Relaxed crystal structures

ZnNi3O4 (P63/mmc), relaxed in r2SCAN+U:
{"group": "P6_3/mmc", "cell": {"a": 2.915, "c": 20.415}, "sites": [["Zn", "2b", 0, 0, 0.25], ["Ni", "2a", 0, 0, 0], ["Ni", "4e", 0, 0, 0.1233], ["O", "4f", "1/3", "2/3", 0.0615], ["O", "4f", "1/3", "2/3", 0.6842]]}

ZnNi3O4 (Cmmm), relaxed in r2SCAN+U:
{"group": "Cmmm", "cell": {"a": 8.411, "b": 5.944, "c": 2.976}, "sites": [["Zn", "2a", 0, 0, 0], ["Ni", "2b", 0.5, 0, 0], ["Ni", "4f", 0.25, 0.25, 0.5], ["O", "4g", 0.2512, 0, 0], ["O", "4j", 0, 0.2524, 0.5]]}

ZnNi3O4 (R3m), relaxed in r2SCAN+U:
{"group": "R3m", "cell": {"a": 3.006, "c": 30.078}, "sites": [["Zn", "3a", 0, 0, 0.9361], ["Ni", "3a", 0, 0, 0.6965], ["Ni", "3a", 0, 0, 0.1096], ["Ni", "3a", 0, 0, 0.5223], ["O", "3a", 0, 0, -0.0034], ["O", "3a", 0, 0, 0.4068], ["O", "3a", 0, 0, 0.8195], ["O", "3a", 0, 0, 0.2327]]}

ZnNi3O4 (P-3m1), relaxed in r2SCAN+U:
{"group": "P-3m1", "cell": {"a": 2.975, "c": 87.224}, "sites": [["Zn", "1a", 0, 0, 0], ["Zn", "2d", "2/3", "1/3", 0.0286], ["Zn", "2d", "1/3", "2/3", 0.0571], ["Zn", "2c", 0, 0, 0.0857], ["Zn", "2d", "2/3", "1/3", 0.1143], ["Ni", "2d", "1/3", "2/3", 0.1423], ["Ni", "2c", 0, 0, 0.1699], ["Ni", "2d", "2/3", "1/3", 0.1974], ["Ni", "2d", "1/3", "2/3", 0.2249], ["Ni", "2c", 0, 0, 0.2524], ["Ni", "2d", "2/3", "1/3", 0.2799], ["Ni", "2d", "1/3", "2/3", 0.3074], ["Ni", "2c", 0, 0, 0.3349], ["Ni", "2d", "2/3", "1/3", 0.3624], ["Ni", "2d", "1/3", "2/3", 0.3899], ["Ni", "2c", 0, 0, 0.4175], ["Ni", "2d", "2/3", "1/3", 0.445], ["Ni", "2d", "1/3", "2/3", 0.4725], ["Ni", "1b", 0, 0, 0.5], ["O", "2d", "1/3", "2/3", 0.0143], ["O", "2c", 0, 0, 0.0428], ["O", "2d", "2/3", "1/3", 0.0714], ["O", "2d", "1/3", "2/3", 0.1], ["O", "2c", 0, 0, 0.1285], ["O", "2d", "2/3", "1/3", 0.1561], ["O", "2d", "1/3", "2/3", 0.1836], ["O", "2c", 0, 0, 0.2111], ["O", "2d", "2/3", "1/3", 0.2386], ["O", "2d", "1/3", "2/3", 0.2661], ["O", "2c", 0, 0, 0.2937], ["O", "2d", "2/3", "1/3", 0.3212], ["O", "2d", "1/3", "2/3", 0.3487], ["O", "2c", 0, 0, 0.3762], ["O", "2d", "2/3", "1/3", 0.4037], ["O", "2d", "1/3", "2/3", 0.4312], ["O", "2c", 0, 0, 0.4587], ["O", "2d", "2/3", "1/3", 0.4862]]}

ZnNi3O4 (I4/mmm), relaxed in r2SCAN+U:
{"group": "I4/mmm", "cell": {"a": 4.201, "c": 8.42}, "sites": [["Zn", "2a", 0, 0, 0], ["Ni", "2b", 0, 0, 0.5], ["Ni", "4d", 0, 0.5, 0.25], ["O", "4c", 0, 0.5, 0], ["O", "4e", 0, 0, 0.2532]]}

ZnNi3O4 (P4/mmm), relaxed in r2SCAN+U:
{"group": "P4/mmm", "cell": {"a": 2.968, "c": 75.936}, "sites": [["Zn", "1a", 0, 0, 0], ["Zn", "2h", 0.5, 0.5, 0.0287], ["Zn", "2g", 0, 0, 0.0574], ["Zn", "2h", 0.5, 0.5, 0.0861], ["Zn", "2g", 0, 0, 0.1147], ["Ni", "2h", 0.5, 0.5, 0.1427], ["Ni", "2g", 0, 0, 0.1703], ["Ni", "2h", 0.5, 0.5, 0.1977], ["Ni", "2g", 0, 0, 0.2252], ["Ni", "2h", 0.5, 0.5, 0.2527], ["Ni", "2g", 0, 0, 0.2802], ["Ni", "2h", 0.5, 0.5, 0.3076], ["Ni", "2g", 0, 0, 0.3351], ["Ni", "2h", 0.5, 0.5, 0.3626], ["Ni", "2g", 0, 0, 0.3901], ["Ni", "2h", 0.5, 0.5, 0.4176], ["Ni", "2g", 0, 0, 0.445], ["Ni", "2h", 0.5, 0.5, 0.4725], ["Ni", "1b", 0, 0, 0.5], ["O", "1c", 0.5, 0.5, 0], ["O", "2g", 0, 0, 0.0287], ["O", "2h", 0.5, 0.5, 0.0574], ["O", "2g", 0, 0, 0.0861], ["O", "2h", 0.5, 0.5, 0.1148], ["O", "2g", 0, 0, 0.1428], ["O", "2h", 0.5, 0.5, 0.1702], ["O", "2g", 0, 0, 0.1977], ["O", "2h", 0.5, 0.5, 0.2252], ["O", "2g", 0, 0, 0.2527], ["O", "2h", 0.5, 0.5, 0.2802], ["O", "2g", 0, 0, 0.3076], ["O", "2h", 0.5, 0.5, 0.3351], ["O", "2g", 0, 0, 0.3626], ["O", "2h", 0.5, 0.5, 0.3901], ["O", "2g", 0, 0, 0.4176], ["O", "2h", 0.5, 0.5, 0.445], ["O", "2g", 0, 0, 0.4725], ["O", "1d", 0.5, 0.5, 0.5]]}

ZnNi3O4 (I4/mmm), relaxed in r2SCAN+U:
{"group": "I4/mmm", "cell": {"a": 4.202, "c": 16.828}, "sites": [["Zn", "4e", 0, 0, 0.1253], ["Ni", "4e", 0, 0, 0.3754], ["Ni", "4c", 0, 0.5, 0], ["Ni", "4d", 0, 0.5, 0.25], ["O", "2a", 0, 0, 0], ["O", "2b", 0, 0, 0.5], ["O", "4e", 0, 0, 0.2518], ["O", "8g", 0, 0.5, 0.125]]}

ZnNi3O4 (R-3m), relaxed in r2SCAN+U:
{"group": "R-3m", "cell": {"a": 2.975, "c": 29.09}, "sites": [["Zn", "3a", 0, 0, 0], ["Ni", "3b", 0, 0, 0.5], ["Ni", "6c", 0, 0, 0.2492], ["O", "6c", 0, 0, 0.1254], ["O", "6c", 0, 0, 0.3761]]}
